Relaxed structures from a DFT study of an ordered monolayer of the thiol C12H23F3S (R-SH → RS* + ½ H2, R = 12,12,12-trifluorododecyl) on bare Mo(110)

They can include metastable forms, forms that only their symmetry keeps from distorting, and reference structures, such as a clean host or a free molecule. Many lattices were held, and may come from another functional. Learned potentials proposed many of the starting structures, and made any amorphous part.

A slab (12 C, 3 F, 22 H, 12 Mo and 1 S atoms), relaxed in rev-vdW-DF2 with the first 6 atoms held:
50
Lattice="0.9076 5.1342 0 -3.6304 2.5671 0 0 0 42" pbc="T T F"
Mo -1.815 1.284 1
Mo -2.723 3.851 1
Mo 0 3.851 1
Mo 0 0 3.223
Mo -0.908 2.567 3.223
Mo -1.815 5.134 3.223
Mo -2.704 3.876 5.437
Mo -0.924 6.393 5.438
Mo 0.001 3.851 5.455
Mo -3.618 2.586 7.576
Mo -0.918 2.551 7.576
Mo -1.809 5.135 7.751
S 0.022 3.838 9.371
H -3.441 3.224 11.234
C -0.073 3.987 11.233
H -1.059 4.439 11.43
H -0.071 2.957 11.628
H -1.602 6.904 11.604
C -2.573 7.402 11.793
C 0.865 5.097 13.29
H -2.469 4.327 13.382
H -0.108 5.603 13.444
H -1.593 2.854 13.811
H -2.845 6.698 13.827
C -2.567 3.369 13.929
C -2.821 3.657 15.408
H -0.167 1.602 15.516
H -1.615 5.452 15.504
H -2.925 2.7 15.958
H -0.758 3.984 15.981
C -1.732 4.504 16.066
C -2.017 4.818 17.533
H -1.702 1.47 17.643
H -2.991 5.342 17.613
H -2.143 3.87 18.094
H 0.037 5.128 18.142
C -0.933 5.66 18.206
C -1.252 5.972 19.667
H -2.202 6.537 19.723
H -0.887 2.583 19.85
H -1.433 5.029 20.213
H -0.107 1.066 20.317
C -1.058 1.626 20.377
C -1.41 1.901 21.841
H -2.351 2.462 21.918
F -0.092 3.897 21.95
H -0.64 6.097 22.399
C -0.368 2.695 22.574
F -2.791 4.609 22.643
F -0.728 2.989 23.849

A slab (12 C, 3 F, 22 H, 12 Mo and 1 S atoms), relaxed in rev-vdW-DF2 with the first 6 atoms held:
50
Lattice="0.9076 5.1342 0 -3.6304 2.5671 0 0 0 42" pbc="T T F"
Mo -1.815 1.284 1
Mo -2.723 3.851 1
Mo 0 3.851 1
Mo 0 0 3.223
Mo -0.908 2.567 3.223
Mo -1.815 5.134 3.223
Mo 0.008 3.86 5.434
Mo -2.72 3.844 5.456
Mo -0.91 6.416 5.456
Mo -0.911 2.541 7.623
Mo -1.821 5.114 7.625
Mo 0.898 5.113 7.617
S -2.223 1.651 9.479
H -3.079 3.613 10.582
C -2.775 2.632 10.984
H -0.718 3.053 11.429
H -2.754 7.258 11.4
C -1.635 2.767 11.98
H -1.424 1.788 12.452
H -2.08 4.8 12.552
C -1.927 3.823 13.051
H -2.882 3.588 13.56
H 0.146 4.158 13.581
C -0.815 3.95 14.092
H -0.677 2.977 14.603
H -1.208 6.012 14.619
C -1.079 5.039 15.132
H -2.044 4.838 15.638
H -3.546 2.793 15.675
C 0.027 5.162 16.181
H -1.264 2.093 16.704
H 0.154 4.188 16.694
C -1.144 1.119 17.218
H -1.206 6.058 17.718
H -2.703 3.984 17.782
C -0.047 1.235 18.276
H -3.569 2.829 18.797
H -0.369 3.312 18.795
C -0.312 2.331 19.308
H -1.303 2.17 19.768
H -1.889 5.133 19.955
C -2.882 4.955 20.408
H -2.826 3.976 20.915
H 0.414 4.471 20.978
C 0.448 3.472 21.443
H -0.527 3.299 21.923
F -0.896 6.378 22.054
C -2.163 6.106 22.55
F -2.06 4.928 23.232
F -2.438 7.081 23.453

A slab (12 C, 3 F, 22 H, 12 Mo and 1 S atoms), relaxed in rev-vdW-DF2 with the first 6 atoms held:
50
Lattice="0.9076 5.1342 0 -3.6304 2.5671 0 0 0 42" pbc="T T F"
Mo -1.815 1.284 1
Mo -2.723 3.851 1
Mo 0 3.851 1
Mo 0 0 3.223
Mo -0.908 2.567 3.223
Mo -1.815 5.134 3.223
Mo -1.795 1.306 5.438
Mo -0.012 3.828 5.442
Mo -2.721 3.851 5.457
Mo -1.799 5.14 7.586
Mo -2.725 7.679 7.583
Mo -0.894 2.561 7.732
S -2.867 3.954 9.387
C -3.08 4.23 11.229
H -1.941 6.053 11.192
H -0.448 2.116 11.342
H -1 4.629 11.649
H -3.093 3.23 11.692
C -1.982 5.12 11.789
H -1.914 2.099 13.345
C -2.216 5.436 13.271
H 0.441 3.384 13.383
H -2.314 4.489 13.837
H -0.144 5.764 13.813
C -1.117 6.286 13.909
C -1.387 6.601 15.38
H -1.069 3.251 15.479
H -2.357 7.129 15.469
H -1.511 5.654 15.941
H -0.232 1.775 15.964
C -1.201 2.306 16.042
C -1.491 2.624 17.508
H -2.459 3.159 17.583
H -0.251 4.399 17.627
H -1.63 1.678 18.068
H -3.068 5.48 18.127
C -0.402 3.455 18.187
C -0.724 3.768 19.647
H -1.67 4.34 19.7
H -0.348 0.37 19.834
H -0.914 2.826 20.192
H -2.303 6.55 20.308
C 0.38 4.549 20.362
C 0.02 4.827 21.824
F -3.197 4.255 21.931
H -0.92 5.391 21.894
H -0.121 3.892 22.384
F -2.273 2.401 22.64
C -3.478 3.056 22.559
F -0.214 0.788 23.831

A slab (24 C, 6 F, 44 H, 28 Mo and 2 S atoms), relaxed in rev-vdW-DF2 with the first 14 atoms held:
104
Lattice="-9.076 2.5671 0 -0.9076 -5.1342 0 0 0 42" pbc="T T F"
Mo -2.723 -3.851 1
Mo -9.076 -1.284 1
Mo -6.353 -1.284 1
Mo -3.63 -1.284 1
Mo -0.908 -1.284 1
Mo -7.261 1.283 1
Mo -4.538 1.284 1
Mo -7.261 -2.567 3.223
Mo -4.538 -2.567 3.223
Mo -1.815 -2.567 3.223
Mo -8.168 0 3.223
Mo -5.446 0 3.223
Mo -2.723 0 3.223
Mo 0 0 3.223
Mo -2.702 -3.832 5.428
Mo -0.918 -1.285 5.439
Mo -4.544 1.258 5.443
Mo -9.069 -1.276 5.463
Mo -6.351 -1.288 5.474
Mo -3.638 -1.286 5.45
Mo -7.265 1.296 5.465
Mo -7.223 -2.587 7.641
Mo -4.532 -2.57 7.629
Mo -1.813 -2.567 7.589
Mo -2.684 0.017 7.61
Mo -0.024 -0.008 7.645
Mo -8.171 -0.002 7.656
Mo -5.489 0.063 7.66
S -4.002 -0.949 9.368
S -8.666 -1.721 9.47
H -1.533 -1.48 10.698
H -6.191 -2.66 10.835
H -7.59 1.454 10.812
C -8.326 -2.622 11.074
C -3.508 -0.746 11.149
H -3.259 0.325 11.237
H -2.618 -2.7 11.39
C -2.316 -1.636 11.467
C -6.928 -2.396 11.618
H -9.105 -2.288 11.781
H -6.784 -1.32 11.841
H -4.386 -0.972 11.772
H -8.904 0.265 12.492
H -5.874 0.826 12.61
H -4.522 -3.164 12.749
C -6.681 -3.237 12.875
C -1.74 -1.347 12.856
H -1.354 -0.308 12.874
H -1.026 -3.343 13.276
C -0.625 -2.31 13.261
C -5.312 -2.999 13.507
H -7.469 -3.03 13.624
H -2.545 -1.387 13.614
H -5.228 -1.936 13.81
H -7.207 -0.42 14.344
H -4.219 0.183 14.417
H -2.881 -3.829 14.568
C -9.105 0.586 14.629
H -8.682 1.61 14.603
C -5.037 -3.888 14.718
H -8.45 -1.417 15.115
C -8.026 -0.393 15.089
C -3.66 -3.653 15.335
H -0.84 -1.954 15.383
H -5.817 -3.718 15.484
H -3.568 -2.587 15.625
H -5.561 -1.074 16.237
H -2.581 -0.461 16.27
H -1.22 -4.538 16.424
H -7.027 0.973 16.432
C -7.457 -0.048 16.464
C -2.475 0.606 16.553
H -6.827 -2.046 17.005
C -6.395 -1.027 16.964
C -2.003 -4.303 17.17
H -8.285 -0.004 17.199
H -3.25 0.797 17.321
H -1.886 -3.23 17.417
H -3.943 -1.662 18.2
H -0.986 -1.073 18.193
C -5.857 -0.649 18.343
H -5.423 0.369 18.298
C -0.881 0.002 18.433
H -8.698 -2.705 18.474
H -5.238 -2.639 18.926
C -4.809 -1.622 18.886
C -9.516 -2.321 19.11
H -6.696 -0.586 19.059
H -9.356 -1.234 19.22
H -1.688 0.234 19.151
F -2.249 -2.362 20.101
C -4.343 -1.203 20.282
H -3.867 -0.211 20.253
H -8.692 1.067 20.43
F -7.083 -3.284 20.517
C -8.548 2.158 20.492
C -3.352 -2.147 20.905
H -5.196 -1.133 20.977
F -3.883 -3.392 21.141
H -0.269 -0.013 21.145
C -8.151 -2.745 21.204
F -7.863 -1.406 21.351
F -2.874 -1.69 22.095
F -7.222 1.841 22.447

A slab (24 C, 6 F, 44 H, 28 Mo and 2 S atoms), relaxed in rev-vdW-DF2 with the first 14 atoms held:
104
Lattice="-9.076 2.5671 0 -0.9076 -5.1342 0 0 0 42" pbc="T T F"
Mo -2.723 -3.851 1
Mo -9.076 -1.284 1
Mo -6.353 -1.284 1
Mo -3.63 -1.284 1
Mo -0.908 -1.284 1
Mo -7.261 1.283 1
Mo -4.538 1.284 1
Mo -7.261 -2.567 3.223
Mo -4.538 -2.567 3.223
Mo -1.815 -2.567 3.223
Mo -8.168 0 3.223
Mo -5.446 0 3.223
Mo -2.723 0 3.223
Mo 0 0 3.223
Mo -2.735 -3.851 5.439
Mo -6.364 -1.316 5.432
Mo -3.613 -1.262 5.431
Mo -4.542 1.282 5.446
Mo -9.078 -1.273 5.465
Mo -0.905 -1.276 5.467
Mo -7.26 1.278 5.476
Mo -1.832 -2.56 7.641
Mo -4.493 -2.529 7.616
Mo -5.45 -0.008 7.61
Mo -2.728 0.02 7.604
Mo -0.005 0 7.647
Mo -7.298 -2.528 7.663
Mo -8.13 -0.036 7.651
S -5.749 -3.607 9.36
S -0.491 -1.716 9.466
H -2.53 0.602 10.721
H -7.293 -0.472 10.816
H -0.671 -3.612 10.883
C -9.372 -0.031 11.103
C -4.569 1.179 11.168
H -5.062 0.208 11.316
C -3.999 -4.025 11.532
H -3.577 -3.004 11.598
C -7.945 -0.064 11.615
H -6.021 -3.185 11.738
H -0.985 -2.102 11.808
H -7.591 0.966 11.816
H -8.152 -1.959 12.627
H -0.77 0.024 12.567
H -5.705 -1.282 12.689
H -3.226 -0.708 12.679
C -2.898 0.338 12.843
C -7.831 -0.928 12.876
C -1.464 0.332 13.373
C -6.425 -0.966 13.469
H -2.074 -3.772 13.65
H -8.543 -0.568 13.643
H -3.571 0.743 13.624
H -6.118 0.058 13.76
H -1.584 -1.624 14.282
H -6.591 -2.924 14.366
H -4.162 -2.215 14.448
H -8.24 1.673 14.379
C -1.299 -0.595 14.579
C -6.292 -1.9 14.668
C -4.879 -1.939 15.247
C -8.966 1.949 15.168
H -2.021 -0.304 15.367
H -9.592 -2.163 15.491
H -7.008 -1.6 15.457
H -4.587 -0.92 15.57
H -9.113 -0.032 16.026
H -5.018 -3.923 16.095
H -2.593 -3.219 16.219
H -6.689 0.668 16.174
C -8.826 0.988 16.349
C -4.728 -2.904 16.42
C -3.319 -2.938 17.007
C -7.422 0.953 16.952
H -0.477 -1.3 17.136
H -5.447 -2.629 17.216
H -3.036 -1.917 17.33
H -7.14 1.974 17.275
H -7.547 -1.026 17.829
H -2.52 0.213 17.875
H -1.05 -4.22 18.149
H -5.166 -0.348 18.111
C -7.309 0.007 18.147
C -3.195 -3.887 18.196
C -5.931 0.036 18.81
C -1.817 -3.853 18.855
H -3.959 -3.623 18.949
H -8.074 0.278 18.896
H -5.659 1.083 19.031
H -1.554 -2.806 19.089
H -6.157 -1.83 19.93
F -8.519 -2.594 20.012
F -3.576 -1.29 20.024
H -1.117 -0.601 19.952
C -1.78 -4.678 20.144
C -5.909 -0.771 20.11
C -9.518 -2.088 20.826
C -4.58 -0.749 20.808
H -6.653 -0.382 20.823
H -2.519 -4.301 20.87
F -4.171 0.524 21.122
F -9.124 -0.817 21.166
F -4.588 -1.461 21.966
F -8.589 2.303 21.965

A slab (24 C, 6 F, 44 H, 28 Mo and 2 S atoms), relaxed in rev-vdW-DF2 with the first 14 atoms held:
104
Lattice="0 7.7012 0 -6.3532 2.5671 0 0 0 42" pbc="T T F"
Mo -1.815 1.284 1
Mo -5.446 3.851 1
Mo -2.723 3.851 1
Mo 0 3.851 1
Mo -3.63 6.418 1
Mo -0.908 6.418 1
Mo -4.538 8.985 1
Mo 0 0 3.223
Mo -3.63 2.567 3.223
Mo -0.908 2.567 3.223
Mo -4.538 5.134 3.223
Mo -1.815 5.134 3.223
Mo -5.446 7.701 3.223
Mo -2.723 7.701 3.223
Mo -6.349 6.432 5.437
Mo -3.621 6.411 5.449
Mo -0.904 6.43 5.437
Mo -4.541 8.962 5.421
Mo -1.821 1.292 5.472
Mo -2.72 3.847 5.461
Mo -5.448 3.855 5.468
Mo -3.671 2.577 7.627
Mo -1.774 5.081 7.616
Mo -4.586 5.192 7.637
Mo -5.443 7.699 7.602
Mo -2.758 7.738 7.634
Mo -6.325 10.218 7.599
Mo -0.853 2.551 7.688
S -3.209 4.243 9.403
S -1.312 0.864 9.47
H -6.295 9.478 10.616
C -0.351 0.184 10.934
H -5.362 5.628 10.86
H -5.877 3.463 11.059
H -3.995 6.701 11.131
C -3.494 4.596 11.218
C -4.45 5.754 11.477
H -3.87 3.649 11.637
H -2.489 4.778 11.637
H -2.8 1.482 11.857
H -1.903 6.93 12.095
C -1.195 7.773 12.191
H -1.308 2.225 12.444
C -1.962 1.34 12.567
H -0.309 4.381 12.657
C -4.828 5.833 12.961
H -0.51 7.502 13.018
H -5.271 7.953 13.081
H -5.305 4.879 13.261
C -5.768 6.99 13.311
H -3.91 5.912 13.578
H -4.283 2.461 13.726
C -2.488 1.285 13.999
H -2.858 3.412 14.166
H -3.042 8.04 14.155
C -3.384 2.46 14.376
H -1.669 5.545 14.563
H -1.628 1.244 14.698
C -6.199 6.96 14.781
H -0.351 3.428 14.989
H -0.253 6.506 15.006
C -0.762 5.543 15.201
H -5.294 6.966 15.422
H -5.653 3.56 15.617
C -3.816 2.433 15.84
H -4.235 4.551 15.978
H -4.324 9.174 16.059
C -4.73 3.592 16.23
H -2.914 2.449 16.483
H -3.009 6.629 16.494
C -1.175 5.489 16.673
H -1.683 4.526 16.88
H -1.582 7.606 16.856
C -2.08 6.647 17.098
H -0.263 5.493 17.304
H -0.605 2.106 17.568
C -5.093 3.583 17.712
H -5.54 5.696 17.823
H -5.574 2.621 17.973
C -6.003 4.736 18.127
H -4.163 3.622 18.312
H -4.285 7.756 18.469
C -2.434 6.629 18.587
H -2.841 8.752 18.699
H -2.941 5.678 18.84
C -3.32 7.804 19.008
H -1.504 6.647 19.183
H -1.866 3.203 19.566
H -0.475 4.307 19.632
C -6.284 4.765 19.63
H -0.369 1.236 19.949
C -0.865 3.347 20.005
H -5.332 4.859 20.181
F -5.724 8.867 20.374
C -3.568 7.826 20.518
F -3.987 2.485 20.595
H -4.034 6.889 20.864
C -4.47 8.95 20.958
H -2.622 7.941 21.073
C -1.053 3.509 21.492
F -1.934 4.517 21.78
F -1.532 2.373 22.088
F -6.231 6.38 22.128
F -4.662 8.976 22.296

A slab (12 C, 3 F, 22 H, 16 Mo and 1 S atoms), relaxed in rev-vdW-DF2 with the first 8 atoms held:
54
Lattice="5.4456 0 0 -1.8152 5.1342 0 0 0 42" pbc="T T F"
Mo 0.908 1.284 1
Mo 3.63 1.284 1
Mo 0 3.851 1
Mo 2.723 3.851 1
Mo 0 0 3.223
Mo 2.723 0 3.223
Mo -0.908 2.567 3.223
Mo 1.815 2.567 3.223
Mo 3.625 1.285 5.446
Mo 0.008 3.84 5.388
Mo 0.908 1.279 5.487
Mo 2.727 3.848 5.486
Mo -0.883 2.584 7.643
Mo -1.753 5.087 7.614
Mo 0.914 5.112 7.627
Mo 1.743 2.613 7.701
S 3.256 1.531 9.364
H 3.205 4.957 10.666
C 3.374 1.12 11.173
H 2.553 0.404 11.335
C 4.731 0.508 11.491
H 0.055 1.303 11.519
H 3.173 2.045 11.738
H -0.756 3.729 12.313
H 2.176 4.015 12.698
C 2.9 4.847 12.8
C -1.173 4.286 13.177
H -0.473 5.124 13.361
H 4.336 0.344 13.628
H 0.593 2.271 13.942
H 3.541 2.535 14.216
C 4.236 3.377 14.405
C 0.161 2.827 14.799
H 0.854 3.669 14.99
H 3.804 3.933 15.261
H 1.925 0.801 15.593
H 4.873 1.073 15.836
C 0.119 1.917 16.027
C 1.487 1.371 16.437
H 2.179 2.214 16.626
H -0.322 2.475 16.877
H 1.42 4.485 17.322
H -1.077 4.766 17.487
C 1.419 0.483 17.678
C 0.968 5.091 18.128
H 3.462 0.806 18.309
H 0.961 1.051 18.51
F 2.944 3.135 19.028
H 0.259 3.337 19.227
C 0.853 4.25 19.402
C 2.183 3.82 19.957
H 0.346 4.817 20.2
F 2.95 4.88 20.363
F 2.053 2.987 21.03

A slab (12 C, 3 F, 22 H, 16 Mo and 1 S atoms), relaxed in rev-vdW-DF2 with the first 8 atoms held:
54
Lattice="-5.4456 0 0 -0.9076 -5.1342 0 0 0 42" pbc="T T F"
Mo -5.446 -3.851 1
Mo -2.723 -3.851 1
Mo -3.63 -1.284 1
Mo -0.908 -1.284 1
Mo -4.538 -2.567 3.223
Mo -1.815 -2.567 3.223
Mo -2.723 0 3.223
Mo 0 0 3.223
Mo -5.438 -3.871 5.444
Mo -2.713 -3.842 5.444
Mo -3.633 -1.275 5.463
Mo -0.911 -1.286 5.474
Mo -0.962 -5.102 7.628
Mo -4.512 -2.568 7.631
Mo -1.771 -2.603 7.593
Mo -3.603 -5.117 7.672
S -4.124 -0.979 9.45
H -1.091 -3.786 10.446
H -0.617 -1.154 10.812
C -5.1 -0.659 11.017
C -6.204 -4.326 11.357
H -5.243 -3.868 11.659
H -4.576 -1.208 11.817
H -2.353 -2.126 12.01
H -2.765 -4.604 12.09
C -1.814 -4.172 12.458
C -2.054 -2.726 12.892
H -1.525 -4.775 13.341
H -1.104 -2.285 13.253
H -4.081 -2.997 13.6
H -3.545 -0.499 13.641
C -3.119 -2.601 13.983
C -3.323 -1.173 14.491
H -2.848 -3.254 14.836
H -2.374 -0.8 14.924
H -5.388 -1.412 15.093
H -5.778 -4.086 15.26
C -4.434 -1.06 15.535
C -5.531 -4.781 16.087
H -4.218 -1.749 16.373
H -4.57 -4.423 16.504
H -2.13 -5.049 16.745
H -1.636 -2.597 16.97
C -1.165 -4.708 17.166
C -1.34 -3.31 17.761
H -5.456 -0.283 17.975
H -5.82 -2.952 18.162
H -3.359 -3.661 18.513
F -3.045 -1.031 18.563
C -2.382 -3.307 18.882
C -2.609 -1.955 19.495
H -2.083 -3.985 19.698
F -1.474 -1.427 20.051
F -3.558 -1.983 20.475

A slab (12 C, 3 F, 22 H, 16 Mo and 1 S atoms), relaxed in rev-vdW-DF2 with the first 8 atoms held:
54
Lattice="3.6304 5.1342 0 -3.6304 2.5671 0 0 0 42" pbc="T T F"
Mo -1.815 1.284 1
Mo 0.908 1.284 1
Mo 0 3.851 1
Mo 2.723 3.851 1
Mo 0 0 3.223
Mo -0.908 2.567 3.223
Mo 1.815 2.567 3.223
Mo 0.908 5.134 3.223
Mo -0.006 3.86 5.408
Mo -1.806 1.278 5.458
Mo 0.91 1.289 5.471
Mo 2.72 3.846 5.475
Mo -0.002 0.001 7.648
Mo -0.924 2.59 7.627
Mo -1.787 5.108 7.583
Mo 0.878 5.138 7.637
S -1.383 1.012 9.438
H -2.272 4.05 10.475
H -0.216 7.288 11.02
C -0.532 0.642 11.075
C 0.63 1.592 11.305
H 0.27 2.638 11.259
H 2.317 5.878 11.847
H -0.409 4.808 12.092
C -2.299 3.902 12.641
H -1.915 2.864 12.663
H 2.091 3.345 12.889
C -1.151 4.875 12.913
H 0.594 1.403 13.466
H 1.421 5.567 13.786
H -0.065 3.588 14.275
C -0.468 4.62 14.256
C 0.652 5.608 14.582
H 0.249 6.64 14.563
H -1.229 4.659 15.062
H -0.429 1.181 15.528
H 1.727 4.315 15.944
C 1.307 5.34 15.936
C -1.224 1.203 16.301
H -1.637 2.232 16.28
H 0.53 5.354 16.722
H 1.304 1.874 17.303
C -0.609 0.924 17.672
H 3.426 5.029 17.689
H 0.106 2.942 18.045
C 0.496 1.91 18.056
H 2.225 6.074 18.44
F -0.466 5.218 18.945
C 1.075 1.59 19.437
H -2.119 3.143 19.449
C -1.475 5.109 19.881
F 1.698 3.812 20.086
H 0.291 1.612 20.213
F -0.889 4.705 21.046
